Relaxed surfaces of CaSm2Se4 (I-42d)

Miller indices refer to the conventional cell with roughly a = 8.7 Å, c = 8.8 Å. A slab's termination, or an adsorbate's site, needn't be the most stable one. Unless it was free, the lattice is the bulk crystal's, which may come from another functional.

A (112) slab (6 Ca, 24 Se and 12 Sm atoms), relaxed in r2SCAN with the first 18 atoms held:
42
Lattice="7.6705 0 0 0 12.5005 0 0 0 26.0229" pbc="T T F"
Se 6.068 1.575 11.046
Se 2.232 7.801 11.046
Se 0.906 3.797 11.353
Se 4.741 5.579 11.353
Se 3.327 10.95 11.825
Se 7.162 10.926 11.825
Sm 1.213 0.769 12.311
Sm 5.049 8.606 12.311
Se 3.472 2.454 13.179
Sm 6.302 3.894 13.202
Sm 2.466 5.481 13.202
Se 7.307 6.922 13.179
Ca 5.031 0 13.662
Ca 1.195 9.375 13.662
Se 7.325 1.551 14.67
Se 3.49 7.825 14.67
Se 5.999 10.047 14.976
Se 2.164 11.829 14.976
Se 3.131 9.593 7.8
Se 6.967 12.283 7.8
Se 5.778 4.565 8.188
Se 1.943 4.811 8.188
Sm 7.643 2.486 8.766
Sm 3.807 6.89 8.766
Sm 1.015 10.487 9.371
Sm 4.85 11.389 9.371
Se 2.318 0.739 9.506
Se 6.153 8.637 9.506
Ca 3.774 3.235 9.88
Ca 7.61 6.141 9.88
Se 4.69 4.601 15.867
Se 0.855 4.774 15.867
Sm 2.567 2.151 15.965
Sm 6.402 7.225 15.965
Sm 3.733 10.129 16.742
Sm 7.568 11.747 16.742
Se 4.844 0.42 17.138
Ca 6.596 2.829 17.119
Ca 2.761 6.546 17.119
Se 1.009 8.956 17.138
Se 1.057 1.331 18.247
Se 4.892 8.044 18.247

A (100) slab (6 Ca, 24 Se and 12 Sm atoms), relaxed in r2SCAN:
42
Lattice="8.8392 0 0 0 8.893 0 0 0 28.7188" pbc="T T F"
Ca 3.923 2.282 8.028
Se 1.306 3.076 8.24
Se 3.292 8.395 8.292
Se 4.997 4.878 9.124
Sm 2.187 5.742 9.158
Se 8.228 6.234 9.354
Sm 5.687 7.722 9.935
Sm 7.726 3.453 9.967
Se 8.174 0.585 10.515
Se 5.093 1.702 10.539
Sm 2.148 1.079 10.957
Se 1.647 3.925 11.547
Se 2.829 7.204 11.566
Ca 4.457 4.398 12.133
Ca 8.828 6.717 12.192
Se 7.302 3.962 12.78
Se 5.987 7.187 12.765
Sm 6.671 1.129 13.16
Se 0.657 0.514 13.715
Se 3.834 1.71 13.727
Sm 1.179 3.335 14.359
Sm 3.343 7.781 14.359
Se 3.834 4.959 14.991
Se 0.657 6.155 15.004
Sm 6.671 5.541 15.559
Se 7.302 2.708 15.939
Se 5.987 8.375 15.954
Ca 8.828 8.846 16.527
Ca 4.457 2.271 16.585
Se 1.647 2.745 17.172
Se 2.829 8.359 17.152
Sm 2.148 5.591 17.762
Se 5.093 4.968 18.18
Se 8.174 6.085 18.204
Sm 7.726 3.216 18.752
Sm 5.687 7.841 18.784
Se 8.228 0.435 19.365
Sm 2.187 0.927 19.561
Se 4.997 1.792 19.595
Se 3.292 7.167 20.427
Se 1.306 3.594 20.479
Ca 3.923 4.388 20.691

A (211) slab (6 Ca, 24 Se and 12 Sm atoms), relaxed in r2SCAN with the first 16 atoms held:
42
Lattice="7.6705 0 0 0.0622 12.5385 0 0 0 26.2572" pbc="T T F"
Se 1.559 4.589 11.303
Se 5.376 6.332 11.342
Se 6.859 11.693 11.836
Se 3.024 11.705 11.857
Ca 1.258 1.533 12.285
Sm 5.142 9.357 12.278
Se 6.634 3.179 13.128
Se 2.867 7.705 13.116
Sm 3.817 4.676 13.196
Ca 7.671 6.231 13.189
Sm 5.075 0.744 13.626
Sm 1.307 10.148 13.654
Se 2.816 2.336 14.654
Se 6.702 8.593 14.661
Se 4.136 10.845 14.915
Se 0.221 0.05 14.954
Se 3.099 0.412 7.769
Se 4.397 5.092 8.214
Se 0.602 5.408 8.171
Sm 2.45 3.075 8.744
Ca 6.219 7.337 8.709
Se 4.139 9.384 9.345
Se 0.068 1.416 9.387
Sm 1.606 11.305 9.519
Ca 5.162 12.498 9.664
Sm 2.602 6.881 9.906
Sm 6.476 3.929 10.109
Se 0.399 8.768 10.406
Se 4.113 2.364 11.018
Se 5.358 5.56 15.359
Se 1.675 5.48 15.835
Ca 3.583 7.955 15.994
Sm 0.032 2.971 16.287
Sm 6.441 10.784 16.701
Se 5.349 1.131 16.83
Ca 2.614 12.475 16.762
Se 1.373 9.606 16.917
Sm 3.928 3.616 17.16
Sm 7.122 6.892 17.186
Se 5.261 8.739 18.211
Se 1.783 2.174 18.306
Se 6.364 4.469 18.457

A (213) slab (10 Ca, 40 Se and 20 Sm atoms), relaxed in r2SCAN with the first 28 atoms held:
70
Lattice="7.6705 0 0 -2.5776 19.0976 0 0 0 28.6287" pbc="T T F"
Se 7.319 0.965 12.135
Se 6.05 10.516 12.149
Sm -0.044 4.119 12.501
Se 0.906 18.313 12.473
Se -1.603 16.073 12.594
Ca -0.062 8.199 13.089
Se 2.214 2.63 13.673
Ca 3.773 5.131 13.682
Se 2.232 9.912 13.784
Sm 5.044 1.22 13.969
Se -0.508 13.129 13.956
Se 3.327 13.152 13.951
Sm 1.213 15.522 13.988
Sm -1.369 18.759 14.27
Se 4.741 7.789 14.507
Se 3.472 17.34 14.52
Se 0.906 6.039 14.845
Sm 5.049 10.943 14.873
Se 6.068 3.799 14.965
Ca 5.031 15.023 15.461
Se -0.363 9.454 16.044
Ca 1.195 11.955 16.054
Se -0.345 16.737 16.156
Se 3.327 0.879 16.323
Se 7.162 0.855 16.327
Sm 2.466 8.044 16.341
Sm 1.213 3.248 16.359
Sm 6.302 6.486 16.642
Se 5.817 4.237 7.973
Se 4.854 7.89 8.831
Ca 6.097 10.596 9.243
Se -1.882 18.417 9.213
Se 1.946 18.707 9.163
Sm 6.453 1.702 9.348
Sm -0.268 6.497 9.403
Se 1.156 3.675 9.681
Sm 3.882 5.107 9.731
Se -0.583 13.429 9.705
Se 0.83 9.179 10.011
Se 3.461 11.552 10.061
Sm 0.045 16.563 10.196
Ca 2.48 1.219 10.621
Se 2.317 14.978 11.244
Ca 3.751 17.493 11.199
Sm 3.563 8.86 11.336
Se 4.823 2.984 11.429
Se 1.985 6.362 11.604
Se 5.858 6.259 11.714
Sm 1.175 12.046 11.684
Sm 5.034 13.409 11.679
Se 3.486 5.157 16.778
Se 2.156 14.631 16.792
Se -1.677 12.827 17.157
Se 3.478 10.653 17.267
Sm 2.535 17.514 17.265
Ca 5.042 2.811 17.649
Ca -0.983 18.823 18.365
Se -0.381 4.479 18.467
Sm -0.153 14.936 18.558
Sm -1.366 10.196 18.698
Se 4.828 16.131 18.7
Se 4.505 7.692 18.858
Sm 3.712 13.28 18.879
Se 0.724 7.905 18.952
Se 2.574 2.643 19.275
Sm 2.268 5.436 19.255
Se 0.988 12.238 19.445
Se 1.029 17.256 19.651
Ca 2.684 9.823 19.876
Se 4.828 11.497 20.752
